Relaxed structures: bilayer V2Se

The layers stand free in vacuum.

The bilayer (4 Se and 8 V atoms), relaxed in r2SCAN+rVV10:
12
Lattice="3.1394 0 0 0 3.1394 0 0 0 32.4" pbc="T T F"
Se 0 1.57 8.014
V 1.57 0 9.197
V 0 1.57 10.656
V 1.57 0 12.042
V 0 1.57 13.506
Se 1.57 0 14.682
Se 0 1.57 17.718
V 1.57 0 18.894
V 0 1.57 20.358
V 1.57 0 21.744
V 0 1.57 23.203
Se 1.57 0 24.386

One layer alone (2 Se and 4 V atoms), relaxed in r2SCAN+rVV10:
6
Lattice="3.1394 0 0 0 3.1394 0 0 0 32.4" pbc="T T F"
Se 0 1.57 17.715
V 1.57 0 18.898
V 0 1.57 20.357
V 1.57 0 21.745
V 0 1.57 23.203
Se 1.57 0 24.387
